Relaxed crystal structures

Ti2FeCu3Al2 (Pn-3m), relaxed in r2SCAN:
{"group": "Pn-3m", "origin": 2, "cell": {"a": 5.964}, "sites": [["Fe", "2a", 0.25, 0.25, 0.25], ["Ti", "4b", 0, 0, 0], ["Al", "4c", 0.5, 0.5, 0.5], ["Cu", "6d", 0.25, 0.75, 0.75]]}

Ti2CoCu3In2 (Pn-3m), relaxed in r2SCAN:
{"group": "Pn-3m", "origin": 2, "cell": {"a": 6.178}, "sites": [["Co", "2a", 0.25, 0.25, 0.25], ["Ti", "4b", 0, 0, 0], ["In", "4c", 0.5, 0.5, 0.5], ["Cu", "6d", 0.25, 0.75, 0.75]]}

Ti2FeCu3Ga2 (Pn-3m), relaxed in r2SCAN:
{"group": "Pn-3m", "origin": 2, "cell": {"a": 5.955}, "sites": [["Fe", "2a", 0.25, 0.25, 0.25], ["Ti", "4b", 0, 0, 0], ["Ga", "4c", 0.5, 0.5, 0.5], ["Cu", "6d", 0.25, 0.75, 0.75]]}
